Relaxed point defects in Sr6PbO8 (Fm-3m)

Each is one defect in a periodic cell, named by the atoms that it adds and removes. Nearby atoms may have rearranged, and its site needn't be the most stable one. Unless it was free, the lattice is the bulk crystal's, which may come from another functional.

One O vacancy (O31Pb4Sr24, charge +2), relaxed in r2SCAN:
59
Lattice="0 10.2071 0 -10.2071 0 0 0 0 10.2071" pbc="T T T"
O -2.354 0.001 0.002
O -10.133 2.152 0
Sr -7.66 2.743 0.002
O -7.382 5.107 -0.001
Pb -5.075 5.105 -0.001
O -2.847 5.105 0.002
O -5.131 7.351 0.002
O -10.135 8.059 0.001
O -10.134 0.001 2.15
O -5.11 5.107 2.208
O -7.652 2.519 2.522
O -2.54 2.54 2.54
Sr -5.097 2.553 2.547
O -7.65 7.686 2.518
O -2.538 7.666 2.537
Sr -2.585 -0.001 2.584
Sr -0.002 2.572 2.57
Sr -7.636 5.102 2.599
Sr -2.548 5.103 2.566
Sr 0.001 7.64 2.572
Sr -5.094 7.661 2.552
Sr -7.663 10.205 2.742
O -5.131 0.003 2.863
O -10.183 5.106 2.869
O -7.382 0.002 5.104
Pb -5.074 0.001 5.106
O -2.846 0.002 5.107
O -5.108 2.213 5.102
Sr -7.633 2.6 5.106
Sr -2.544 2.563 5.103
O -10.182 2.866 5.105
Pb -10.206 5.108 5.11
O -7.94 5.106 5.105
O -2.226 5.106 5.107
O -10.184 7.349 5.106
Sr -7.637 7.612 5.102
Sr -2.547 7.647 5.099
O -5.11 7.997 5.107
O -5.129 0 7.349
O -10.183 5.106 7.349
Sr -7.66 0.002 7.466
Sr -2.583 0.003 7.629
Sr -0.005 2.57 7.639
Sr -7.634 5.105 7.609
Sr -2.546 5.106 7.648
Sr -0.002 7.64 7.64
O -7.654 2.522 7.689
Sr -5.099 2.55 7.657
O -2.542 2.544 7.665
O -7.652 7.688 7.686
Sr -5.096 7.657 7.661
O -2.539 7.668 7.662
O -5.109 5.103 7.998
O -10.132 0.002 8.055
Pb -0.232 0.002 10.206
Sr -2.583 2.582 10.205
O -5.129 2.859 10.206
Sr -7.663 7.469 10.205
Sr -2.586 7.628 10.202

One O vacancy (O31Pb4Sr24, charge +1, atomic moments summing to 0.7 μB), relaxed in r2SCAN:
59
Lattice="0 10.2071 0 -10.2071 0 0 0 0 10.2071" pbc="T T T"
O -2.187 0.001 0.004
O -10.178 2.311 0.001
Sr -7.692 2.731 0
O -5.129 2.859 0.002
O -7.37 5.107 0
Pb -5.079 5.105 0
O -2.859 5.104 0.003
O -5.133 7.352 0.001
Sr -7.699 7.48 0
O -10.18 7.899 0.002
O -5.115 5.105 2.219
O -10.179 0.001 2.31
O -7.657 2.529 2.526
Sr -5.101 2.542 2.544
O -2.557 2.549 2.544
O -7.652 7.681 2.527
Sr -5.095 7.668 2.542
O -2.551 7.662 2.544
Sr -2.538 0.002 2.566
Sr -0.014 2.559 2.559
Sr -7.644 5.105 2.596
Sr -2.551 5.105 2.56
Sr -0.008 7.649 2.561
Sr -7.698 0.002 2.731
O -5.133 0.001 2.86
O -10.19 5.104 2.879
O -7.37 0.001 5.103
Pb -5.078 0.002 5.104
O -2.859 0.002 5.108
O -5.112 2.223 5.105
Sr -7.641 2.597 5.104
Sr -2.547 2.559 5.1
O -10.187 2.877 5.105
O -7.932 5.105 5.105
O -2.245 5.107 5.106
Pb -0.006 5.106 5.105
O -10.191 7.335 5.106
Sr -7.645 7.614 5.104
Sr -2.552 7.653 5.1
O -5.116 7.988 5.105
O -5.13 0.004 7.348
O -10.188 5.107 7.332
Sr -7.694 10.206 7.477
Sr -7.642 5.102 7.613
Sr -2.536 10.206 7.649
O -7.66 2.526 7.682
Sr -5.105 2.546 7.668
O -2.561 2.547 7.656
Sr -0.016 2.561 7.651
Sr -2.549 5.103 7.654
O -7.655 7.68 7.681
Sr -5.098 7.669 7.668
O -2.554 7.658 7.656
Sr -0.011 7.654 7.652
O -10.177 0.003 7.896
O -5.114 5.107 7.989
Pb -0.011 0.001 10.206
Sr -2.537 2.563 10.204
Sr -2.539 7.646 10.203

One Sr vacancy (O32Pb4Sr23, charge -2), loosely relaxed in r2SCAN:
59
Lattice="0 10.2071 0 -10.2071 0 0 0 0 10.2071" pbc="T T T"
Pb -5.098 5.08 0.012
Sr -7.65 7.654 0.02
Sr -2.55 7.658 0.011
Sr -7.766 2.564 0.083
Sr -2.431 2.567 0.078
O -5.101 5.127 2.219
O -10.205 10.057 2.162
O -2.703 2.549 2.549
Sr -5.103 2.554 2.549
Sr -7.77 5.019 2.529
Sr -2.433 5.017 2.535
O -2.555 7.653 2.546
Sr -7.77 0.082 2.565
Sr -2.432 0.08 2.568
O -7.504 2.551 2.553
O -7.65 7.654 2.554
Sr -5.102 7.656 2.552
Sr 0.001 7.655 2.55
O -10.204 5.252 2.941
O -5.103 10.186 2.881
Sr -7.77 2.534 5.023
Sr -2.434 2.539 5.02
Pb -5.096 0.024 5.088
O -5.102 2.233 5.124
Pb -10.205 5.091 5.114
O -7.941 5.108 5.104
O -2.262 5.114 5.109
O -10.206 7.361 5.136
Sr -7.653 7.648 5.089
Sr -2.55 7.657 5.079
O -5.102 7.974 5.117
O -7.36 10.199 5.107
O -2.835 10.204 5.112
O -10.206 2.921 5.251
O -5.098 10.194 7.341
O -10.205 5.137 7.377
Sr -7.654 5.093 7.645
O -2.569 7.652 7.649
Sr -7.65 0.025 7.654
Sr -2.545 0.015 7.66
Sr -5.104 2.549 7.653
O -2.558 2.547 7.653
O -7.652 2.558 7.656
Sr -0.002 2.551 7.651
Sr -2.548 5.079 7.652
O -7.648 7.663 7.658
Sr -5.109 7.652 7.657
Sr -0.005 7.652 7.653
O -10.201 10.169 7.934
O -5.102 5.112 7.966
O -10.202 2.181 10.054
Pb -0.005 0.012 10.199
O -5.099 2.871 10.182
O -7.361 5.106 10.193
O -2.836 5.108 10.2
O -5.1 7.336 10.195
O -10.203 7.948 10.17
O -7.946 10.197 10.197
O -2.268 10.199 10.2

One Sr vacancy (O32Pb4Sr23, charge -1, atomic moments summing to 0.8 μB), loosely relaxed in r2SCAN:
59
Lattice="0 10.2071 0 -10.2071 0 0 0 0 10.2071" pbc="T T T"
Sr -7.736 2.567 0.035
Sr -2.454 2.567 0.044
O -7.354 5.102 0
Pb -5.096 5.08 0.018
Sr -7.647 7.656 0.006
Sr -2.55 7.655 0.01
O -5.098 5.113 2.234
O -0.008 10.065 2.18
O -7.479 2.556 2.544
Sr -5.101 2.554 2.548
Sr -7.746 5.065 2.537
Sr -2.45 5.059 2.532
O -7.653 7.657 2.548
Sr -7.756 0.039 2.562
Sr -2.459 0.031 2.567
O -2.723 2.542 2.561
O -2.554 7.647 2.552
Sr -5.103 7.657 2.552
Sr -0.001 7.655 2.551
O -10.198 5.245 2.921
O -5.107 10.201 2.867
O -7.361 0.004 5.097
Pb -5.103 0.023 5.083
O -2.846 0 5.102
O -5.107 2.242 5.108
Sr -7.747 2.539 5.062
Sr -2.467 2.534 5.072
Pb -10.205 5.11 5.108
O -7.956 5.102 5.106
O -2.246 5.102 5.098
O -10.203 7.362 5.131
Sr -7.648 7.656 5.09
Sr -2.549 7.654 5.094
O -5.101 7.981 5.111
O -0.008 2.911 5.245
O -5.098 10.199 7.33
O -10.201 5.128 7.358
Sr -7.644 0.009 7.65
Sr -2.547 0.009 7.652
O -7.659 2.552 7.65
Sr -5.108 2.551 7.651
O -2.556 2.55 7.663
Sr -0.005 2.551 7.651
Sr -7.645 5.094 7.655
Sr -2.548 5.094 7.65
O -7.653 7.656 7.652
Sr -5.112 7.653 7.656
O -2.57 7.654 7.655
Sr -0.01 7.653 7.654
O -5.096 5.107 7.979
O -10.2 10.18 7.951
O -10.195 2.191 10.058
O -7.958 0 10.203
O -2.249 0.002 10.202
O -5.095 2.86 10.195
O -2.838 5.1 10.204
O -5.098 7.33 10.2
O -10.202 7.948 10.177
Pb -0.001 10.2 10.201

One Pb vacancy (O32Pb3Sr24, charge -4), relaxed in r2SCAN:
59
Lattice="0 10.2071 0 -10.2071 0 0 0 0 10.2071" pbc="T T T"
Sr -7.743 2.466 0
Sr -2.466 2.464 0.001
O -0.002 2.692 0
O -5.104 2.9 0
O -7.304 5.105 0.001
Pb -5.102 5.102 0
O -2.901 5.102 -0.001
O -5.106 7.304 0
O -0.002 7.513 -0.001
Sr -7.745 7.744 0.001
Sr -2.467 7.741 -0.001
O -2.694 10.206 0.001
O -5.105 5.104 2.278
Sr -2.466 0 2.466
Sr -5.103 2.516 2.515
Sr 0 2.464 2.465
Sr -7.693 5.102 2.517
Sr -2.516 5.106 2.514
Sr -5.102 7.694 2.515
Sr 0 7.742 2.464
Sr -7.745 10.205 2.464
O -7.645 2.56 2.563
O -2.561 2.562 2.562
O -7.645 7.644 2.562
O -2.561 7.646 2.56
O -0.002 -0.001 2.701
O -5.105 0.001 2.903
O -0.001 5.103 2.903
O -2.904 0.001 5.105
O -5.106 2.277 5.103
Sr -7.695 2.513 5.107
Sr -2.517 2.516 5.104
O -0.002 2.903 5.103
O -7.929 5.103 5.105
O -2.28 5.104 5.102
Pb -0.001 5.104 5.103
O -0.001 7.305 5.103
Sr -7.693 7.691 5.103
Sr -2.515 7.694 5.102
O -5.105 7.927 5.104
O -7.306 10.206 5.101
Pb -5.105 10.206 5.103
O -5.104 -0.001 7.304
O -0.002 5.104 7.304
O 0 -0.001 7.507
O -7.647 2.56 7.647
O -2.563 2.561 7.646
O -7.647 7.644 7.646
O -2.562 7.645 7.645
Sr -7.743 0 7.741
Sr -2.465 -0.001 7.743
Sr -5.106 2.514 7.692
Sr 0 2.464 7.742
Sr -7.694 5.099 7.693
Sr -2.516 5.104 7.691
Sr -5.104 7.691 7.691
Sr -0.002 7.743 7.742
O -5.105 5.103 7.93
O -7.516 0.002 10.205

One Pb vacancy (O32Pb3Sr24, charge -3, atomic moments summing to 0.8 μB), relaxed in r2SCAN:
59
Lattice="0 10.2071 0 -10.2071 0 0 0 0 10.2071" pbc="T T T"
O -2.678 -0.001 0.002
Sr -7.72 2.483 -0.001
O 0 2.675 0.001
O -5.104 2.897 0.001
O -7.313 5.102 0
Pb -5.105 5.105 0
O -2.897 5.103 0.002
O -5.103 7.313 0
O -10.206 7.532 -0.001
O -7.532 10.204 0.002
O -5.102 5.104 2.27
Sr -7.715 0.001 2.486
Sr -2.489 0 2.487
Sr -5.109 2.526 2.526
Sr -0.005 2.49 2.488
Sr -7.679 5.104 2.526
Sr -2.524 5.103 2.526
Sr -5.109 7.683 2.525
Sr -0.005 7.718 2.486
O -7.654 2.559 2.557
O -2.564 2.557 2.556
O -7.654 7.649 2.557
O -2.563 7.649 2.555
O -10.206 0.001 2.678
O -5.102 0 2.897
O -10.205 5.103 2.9
Pb -5.101 0 5.103
O -2.893 -0.001 5.106
O -5.104 2.271 5.104
Sr -7.683 2.522 5.102
Sr -2.525 2.524 5.1
O -0.001 2.895 5.105
O -7.936 5.101 5.106
O -2.27 5.103 5.105
Pb 0.001 5.103 5.108
O 0.001 7.312 5.103
Sr -7.681 7.679 5.101
Sr -2.523 7.683 5.099
O -5.103 7.936 5.104
O -7.31 10.205 5.105
O -0.003 5.102 7.314
O -5.106 10.205 7.31
O -0.003 10.204 7.526
O -7.65 2.56 7.648
O -2.559 2.56 7.645
O -7.65 7.651 7.647
O -2.559 7.65 7.645
Sr -7.719 0.002 7.724
Sr -2.492 0.001 7.724
Sr -5.105 2.523 7.683
Sr -0.001 2.487 7.722
Sr -7.685 5.106 7.684
Sr -2.529 5.105 7.684
Sr -5.105 7.679 7.682
Sr -0.001 7.715 7.721
O -5.107 5.101 7.936
Sr -2.488 2.485 10.204
Sr -7.718 7.719 10.205
Sr -2.487 7.721 10.203

One interstitial O atom (O33Pb4Sr24, charge -2), loosely relaxed in r2SCAN:
61
Lattice="0 10.2071 0 -10.2071 0 0 0 0 10.2071" pbc="T T T"
Pb -10.202 0.006 0.007
Sr -7.637 2.567 0.015
Sr -2.576 2.552 0.007
Sr -7.654 7.629 0.007
O -5.02 5.185 1.991
O -0.013 10.192 2.234
Sr -2.582 0.01 2.548
O -7.713 2.494 2.491
Sr -2.572 5.095 2.532
Sr -10.194 7.624 2.547
Sr -5.108 7.634 2.533
O -2.555 7.649 2.538
Sr -7.638 0.016 2.57
Sr -10.191 2.567 2.569
O -2.548 2.557 2.555
O -7.648 7.658 2.554
Sr -5.133 2.704 2.698
Sr -7.502 5.073 2.698
O -0.046 5.105 2.848
O -5.1 10.16 2.848
O -5.891 4.315 4.27
Sr -2.573 2.534 5.094
Sr -7.486 2.719 5.066
O -0.043 2.845 5.103
O -2.269 5.104 5.101
Pb -0.093 5.109 5.112
O -0.056 7.416 5.1
Sr -7.674 7.631 5.094
Sr -2.551 7.657 5.092
O -5.104 7.936 5.103
Pb -5.096 10.112 5.11
O -7.359 10.161 5.104
O -2.789 10.151 5.101
O -5.022 2 5.191
O -8.206 5.182 5.19
O -0.059 5.103 7.419
O -5.103 10.147 7.418
Sr -7.656 0.011 7.62
Sr -10.195 2.55 7.619
Sr -5.108 2.525 7.645
O -2.555 2.536 7.647
Sr -7.682 5.097 7.642
O -2.557 7.647 7.647
Sr -0.008 7.646 7.644
O -7.667 7.65 7.647
Sr -2.559 10.195 7.646
O -7.647 2.559 7.656
Sr -2.55 5.09 7.656
Sr -5.113 7.657 7.657
O -5.107 5.1 7.93
O -0.006 10.199 7.968
Pb -5.093 5.11 10.104
O -2.782 5.102 10.149
O -5.104 7.422 10.149
O -0.011 2.234 10.19
O -5.097 2.843 10.164
O -7.361 5.108 10.162
Sr -2.561 7.646 10.195
O -0.005 7.968 10.198
O -7.973 10.194 10.192
O -2.239 10.201 10.198

One interstitial O atom (O33Pb4Sr24, charge -1, atomic moments summing to 0.8 μB), relaxed in r2SCAN:
61
Lattice="0 10.2071 0 -10.2071 0 0 0 0 10.2071" pbc="T T T"
Sr -7.657 2.547 0.013
Sr -2.557 2.552 0.007
Sr -7.656 7.649 0.007
Sr -2.567 7.64 0.005
Pb -0.005 10.196 0
O -5.04 5.163 2.007
O -0.018 10.191 2.232
O -7.688 2.517 2.526
Sr -7.656 0.007 2.572
Sr -2.583 -0.001 2.553
O -2.551 2.549 2.555
Sr -10.198 2.551 2.574
Sr -5.115 2.634 2.622
Sr -7.575 5.091 2.618
Sr -2.591 5.09 2.569
Sr -10.205 7.627 2.552
Sr -5.115 7.611 2.571
O -2.562 7.642 2.557
O -7.655 7.654 2.556
O -0.019 5.095 2.865
O -5.112 10.187 2.865
O -5.619 4.596 4.066
Sr -2.581 2.542 5.101
Sr -7.534 2.67 5.066
O -0.012 2.843 5.107
O -2.239 5.098 5.111
Pb -0.051 5.098 5.114
O -0.031 7.371 5.108
Sr -7.661 7.62 5.101
Sr -2.553 7.652 5.106
O -5.106 7.967 5.112
O -7.362 10.192 5.106
Pb -5.108 10.154 5.115
O -2.835 10.174 5.11
O -5.072 2.091 5.181
O -8.115 5.132 5.181
O -0.044 5.097 7.39
O -5.109 10.16 7.39
Sr -7.669 0.001 7.626
Sr -0.001 2.538 7.626
O -7.656 2.552 7.645
Sr -2.549 5.084 7.649
Sr -5.119 7.655 7.649
Sr -5.114 2.5 7.677
O -2.562 2.533 7.652
Sr -7.704 5.095 7.676
O -7.669 7.647 7.652
O -2.563 7.641 7.655
Sr -0.011 7.649 7.655
Sr -2.557 10.191 7.656
O -5.122 5.082 7.908
O -0.01 10.196 7.966
Pb -5.107 5.098 10.094
O -0.009 2.225 10.2
O -5.107 2.843 10.184
O -7.362 5.098 10.182
O -2.838 5.095 10.158
O -5.112 7.367 10.158
O -0.01 7.955 10.206
O -7.978 10.197 10.2
O -2.247 10.197 10.205

One interstitial Sr atom (O32Pb4Sr25, charge +2), loosely relaxed in r2SCAN:
61
Lattice="0 10.2071 0 -10.2071 0 0 0 0 10.2071" pbc="T T T"
O -0.022 10.186 2.217
O -7.682 2.526 2.526
Sr -5.123 2.486 2.481
O -2.564 2.517 2.53
Sr -0.02 2.512 2.507
Sr -7.723 5.085 2.485
O -5.129 5.08 2.461
Sr -2.534 5.076 2.48
O -7.676 7.644 2.516
O -2.558 7.635 2.526
Sr -5.117 7.676 2.487
Sr -0.014 7.653 2.513
Sr -7.695 10.188 2.51
Sr -2.555 10.18 2.51
O -0.025 5.082 2.907
O -5.125 10.184 2.904
Sr -7.717 2.483 5.085
O -5.123 2.471 5.073
Sr -2.527 2.491 5.091
O -0.018 2.905 5.076
O -7.734 5.077 5.078
Sr -5.124 5.077 5.075
O -2.521 5.084 5.073
Pb -0.017 5.089 5.091
O -0.029 7.269 5.08
Sr -7.726 7.671 5.074
O -5.134 7.683 5.08
Sr -2.539 7.679 5.086
O -7.299 10.18 5.08
Pb -5.114 10.185 5.087
O -2.935 10.188 5.077
O -0.019 5.083 7.269
O -5.123 10.183 7.266
O -7.692 2.524 7.644
O -2.573 2.52 7.649
Sr -0.031 2.516 7.646
O -7.677 7.643 7.634
O -2.559 7.639 7.645
Sr -0.016 7.65 7.649
Sr -2.554 10.182 7.645
Sr -5.132 2.488 7.669
Sr -7.715 5.083 7.674
O -5.124 5.08 7.678
Sr -2.531 5.078 7.666
Sr -5.117 7.671 7.674
Sr -7.69 10.186 7.651
O -0.019 10.186 7.938
O -0.019 2.223 10.178
Sr -7.691 2.512 10.188
Sr -2.552 2.517 10.192
O -5.123 2.904 10.178
O -7.303 5.082 10.182
Pb -5.118 5.089 10.186
O -2.937 5.084 10.178
O -5.125 7.269 10.184
Sr -7.693 7.652 10.179
Sr -2.557 7.652 10.187
O -0.021 7.941 10.183
O -7.983 10.185 10.183
O -2.265 10.188 10.18
Pb -0.021 10.185 10.182

One interstitial Sr atom (O32Pb4Sr25, charge +3, atomic moments summing to 0.8 μB), loosely relaxed in r2SCAN:
61
Lattice="0 10.2071 0 -10.2071 0 0 0 0 10.2071" pbc="T T T"
O -0.021 10.185 2.205
O -7.686 2.524 2.52
Sr -5.124 2.486 2.491
O -2.561 2.521 2.517
Sr -0.02 2.517 2.519
Sr -7.716 5.086 2.49
O -5.126 5.077 2.454
Sr -2.533 5.083 2.488
O -7.687 7.648 2.515
O -2.562 7.646 2.519
Sr -0.021 7.646 2.522
Sr -5.125 7.67 2.489
Sr -7.688 10.189 2.521
Sr -2.559 10.186 2.521
O -0.022 5.081 2.907
O -5.124 10.181 2.904
Sr -7.718 2.484 5.081
O -5.126 2.47 5.08
Sr -2.534 2.487 5.08
O -0.022 2.904 5.079
O -7.738 5.076 5.079
Sr -5.125 5.083 5.07
O -2.516 5.078 5.078
Pb -0.019 5.088 5.093
O -0.023 7.268 5.081
Sr -7.717 7.667 5.077
O -5.127 7.693 5.079
Sr -2.533 7.672 5.083
O -7.299 10.18 5.08
Pb -5.115 10.187 5.088
O -2.935 10.182 5.08
O -0.022 5.082 7.272
O -5.122 10.181 7.268
O -7.69 2.522 7.645
O -2.566 2.523 7.643
Sr -0.024 2.519 7.637
O -7.683 7.647 7.641
O -2.558 7.647 7.645
Sr -0.018 7.644 7.639
Sr -7.685 10.188 7.64
Sr -2.559 10.187 7.638
Sr -5.128 2.485 7.671
Sr -7.717 5.085 7.67
O -5.126 5.077 7.681
Sr -2.535 5.085 7.668
Sr -5.121 7.668 7.669
O -0.019 10.184 7.952
O -0.02 2.21 10.18
Sr -7.683 2.52 10.186
Sr -2.562 2.522 10.184
O -5.122 2.903 10.183
O -7.302 5.081 10.182
Pb -5.118 5.087 10.18
O -2.937 5.082 10.181
O -5.123 7.268 10.182
Sr -7.683 7.643 10.182
Sr -2.563 7.643 10.185
O -0.02 7.954 10.183
O -7.995 10.184 10.183
O -2.251 10.185 10.182
Pb -0.02 10.185 10.182

One interstitial Pb atom (O32Pb5Sr24, charge +4), loosely relaxed in r2SCAN:
61
Lattice="0 10.2071 0 -10.2071 0 0 0 0 10.2071" pbc="T T T"
O 0.001 -0.001 2.238
Sr -7.683 0 2.518
Sr -2.524 0.004 2.517
Sr -10.199 2.523 2.52
Sr -5.093 2.535 2.53
O -7.644 2.553 2.545
O -2.545 2.558 2.547
Sr -7.667 5.105 2.517
Sr -2.538 5.109 2.526
Sr -10.203 7.682 2.518
O -7.65 7.655 2.544
Sr -5.098 7.664 2.513
O -2.548 7.657 2.548
O -5.111 5.109 2.859
O -10.204 5.103 2.971
O -5.102 10.199 2.97
Sr -7.675 2.521 5.096
Sr -2.534 2.525 5.096
O -5.111 2.845 5.116
O -10.205 2.974 5.103
Pb -10.145 5.103 5.102
O -7.431 5.112 5.115
Pb -5.108 5.109 5.104
O -2.842 5.107 5.115
O -10.202 7.233 5.102
O -5.108 7.436 5.113
Sr -7.684 7.688 5.095
Sr -2.515 7.669 5.1
Pb -5.097 10.144 5.101
O -7.227 10.206 5.102
O -2.967 10.198 5.1
O -10.204 5.103 7.233
O -5.102 10.204 7.232
O -5.11 5.111 7.465
O -7.646 2.546 7.647
O -2.543 2.554 7.646
O -7.649 7.652 7.649
Sr -2.518 0.001 7.681
Sr -10.198 2.518 7.683
Sr -5.093 2.515 7.672
Sr -7.692 5.097 7.686
Sr -2.516 5.107 7.671
Sr -10.201 7.686 7.685
Sr -5.093 7.691 7.684
O -2.542 7.657 7.65
Sr -7.686 10.202 7.684
O -10.206 10.206 7.956
Pb -5.1 5.103 10.093
O -7.965 -0.001 10.204
Pb -0.007 -0.001 10.201
O 0 2.245 10.204
Sr -7.684 2.522 10.199
Sr -2.523 2.521 10.199
O -5.103 2.973 10.198
O -7.231 5.103 10.199
O -2.971 5.102 10.197
O -5.101 7.233 10.197
Sr -7.683 7.684 10.2
Sr -2.519 7.682 10.201
O -10.204 7.96 10.204
O -2.253 10.205 10.202

One interstitial Pb atom (O32Pb5Sr24, charge +2), loosely relaxed in r2SCAN:
61
Lattice="0 10.2071 0 -10.2071 0 0 0 0 10.2071" pbc="T T T"
O -0.024 10.187 2.21
O -7.683 2.512 2.52
Sr -5.123 2.483 2.483
O -2.562 2.53 2.526
Sr -0.017 2.515 2.509
Sr -7.72 5.071 2.476
Sr -2.546 5.083 2.49
O -7.681 7.631 2.538
O -2.572 7.64 2.529
Sr -5.13 7.659 2.488
Sr -0.021 7.653 2.508
Sr -7.694 10.177 2.507
Sr -2.556 10.19 2.513
O -5.137 5.067 2.606
O -0.007 5.084 2.901
O -5.125 10.196 2.899
Pb -5.215 4.992 4.987
Sr -7.721 2.489 5.081
Sr -2.547 2.489 5.08
O -5.137 2.622 5.065
O -0.009 2.897 5.079
O -7.584 5.074 5.061
O -2.352 5.078 5.08
Pb -0.106 5.082 5.087
O -0.001 7.27 5.077
Sr -7.713 7.666 5.092
Sr -2.54 7.662 5.074
O -5.124 7.856 5.078
Pb -5.12 10.103 5.085
O -7.306 10.202 5.076
O -2.933 10.201 5.081
O -5.123 0 7.269
O -10.205 5.083 7.271
O -7.679 2.52 7.641
O -2.569 2.53 7.637
Sr -0.02 2.516 7.648
O -7.679 7.63 7.647
O -2.578 7.631 7.629
Sr -0.021 7.649 7.645
Sr -7.691 10.18 7.644
Sr -2.557 10.188 7.647
Sr -5.126 2.497 7.657
Sr -7.708 5.073 7.654
Sr -2.54 5.074 7.662
Sr -5.135 7.665 7.66
O -5.121 5.085 7.852
O -0.022 10.184 7.934
Pb -5.123 5.084 10.104
O -0.022 2.218 10.18
Sr -7.693 2.518 10.185
Sr -2.555 2.512 10.185
O -5.123 2.898 10.196
O -7.309 5.087 10.191
O -2.936 5.081 10.202
O -5.123 7.272 10.2
Sr -2.555 7.647 10.186
Sr -7.692 7.656 10.196
O -0.022 7.937 10.178
O -7.985 10.189 10.178
O -2.267 10.181 10.181
Pb -0.022 10.181 10.176

One interstitial Pb atom (O32Pb5Sr24, charge +5, atomic moments summing to 0.8 μB), loosely relaxed in r2SCAN:
61
Lattice="0 10.2071 0 -10.2071 0 0 0 0 10.2071" pbc="T T T"
O -10.204 0 2.219
Sr -7.67 -0.001 2.521
Sr -10.198 2.534 2.536
Sr -5.093 2.544 2.539
O -2.549 2.549 2.547
O -7.641 2.551 2.547
Sr -7.657 5.104 2.476
Sr -2.54 5.094 2.535
O -2.552 7.642 2.544
O -7.659 7.657 2.539
Sr -5.105 7.661 2.473
Sr 0 7.673 2.522
Sr -2.532 10.199 2.538
O -5.14 5.143 2.916
O -10.191 5.104 2.961
O -5.102 10.193 2.958
Sr -7.659 2.48 5.103
Sr -2.542 2.543 5.092
O -5.141 2.93 5.141
O -10.19 2.965 5.101
Pb -9.99 5.098 5.096
O -7.548 5.126 5.121
Pb -5.115 5.116 5.102
O -2.927 5.144 5.14
O -10.189 7.234 5.098
O -5.124 7.556 5.12
Sr -7.71 7.711 5.095
Sr -2.477 7.663 5.1
Pb -5.09 9.99 5.093
O -7.228 10.191 5.099
O -2.959 10.193 5.101
O -10.187 5.101 7.234
O -5.099 10.19 7.232
O -2.551 2.549 7.642
O -5.119 5.121 7.587
O -7.659 2.54 7.658
Sr -5.106 2.483 7.657
Sr 0 2.52 7.662
Sr -7.704 5.095 7.705
Sr -2.481 5.104 7.656
Sr -10.2 7.679 7.672
O -7.653 7.656 7.655
Sr -5.094 7.706 7.704
O -2.539 7.657 7.655
Sr -7.678 10.202 7.673
Sr -2.517 10.205 7.662
O -10.202 10.203 7.978
Pb -5.094 5.096 9.979
O -2.228 0.001 10.203
Pb 0 0.002 10.205
O -10.205 2.229 10.202
Sr -7.665 2.525 10.205
Sr -2.536 2.539 10.198
O -5.102 2.961 10.193
O -7.234 5.102 10.188
O -2.959 5.105 10.194
O -5.099 7.237 10.187
Sr -7.673 7.676 10.2
Sr -2.522 7.669 10.201
O -10.201 7.977 10.201
O -7.974 10.204 10.2

One interstitial Pb atom (O32Pb5Sr24, charge +3, atomic moments summing to 0.9 μB), loosely relaxed in r2SCAN:
61
Lattice="0 10.2071 0 -10.2071 0 0 0 0 10.2071" pbc="T T T"
O -0.02 10.186 2.216
O -7.672 2.529 2.538
Sr -5.122 2.498 2.494
O -2.57 2.532 2.528
Sr -0.018 2.51 2.506
Sr -7.709 5.078 2.492
Sr -2.553 5.082 2.467
O -7.675 7.631 2.53
O -2.573 7.636 2.533
Sr -5.126 7.656 2.466
Sr -0.02 7.655 2.5
Sr -7.696 10.184 2.507
Sr -2.55 10.189 2.501
O -5.112 5.096 2.776
O -0.011 5.083 2.916
O -5.123 10.196 2.915
Pb -5.17 5.033 5.031
Sr -7.71 2.5 5.089
Sr -2.551 2.467 5.076
O -5.109 2.779 5.092
O -0.01 2.917 5.079
O -7.424 5.1 5.091
O -2.454 5.077 5.077
Pb -0.186 5.074 5.074
O -0.02 7.237 5.078
Sr -7.738 7.659 5.08
O -5.128 7.75 5.076
Sr -2.535 7.669 5.08
Pb -5.129 10.018 5.073
O -7.287 10.199 5.08
O -2.967 10.184 5.079
O -0.019 5.079 7.236
O -5.125 10.186 7.235
O -7.674 2.529 7.64
O -2.571 2.535 7.631
O -7.674 7.633 7.633
O -2.574 7.636 7.633
Sr -5.125 2.471 7.652
Sr -0.018 2.502 7.652
Sr -7.735 5.077 7.651
Sr -2.537 5.083 7.668
Sr -5.126 7.668 7.668
Sr -0.019 7.656 7.656
Sr -7.703 10.186 7.653
Sr -2.547 10.19 7.656
O -5.127 5.078 7.751
O -0.022 10.182 7.937
Pb -5.128 5.075 10.019
O -0.021 2.224 10.182
Sr -7.697 2.511 10.192
Sr -2.551 2.501 10.184
O -5.123 2.917 10.193
O -7.286 5.083 10.192
O -2.967 5.08 10.185
O -5.124 7.238 10.185
Sr -7.702 7.657 10.186
Sr -2.547 7.656 10.187
O -0.022 7.94 10.18
O -7.983 10.186 10.183
O -2.268 10.182 10.18
Pb -0.021 10.187 10.181
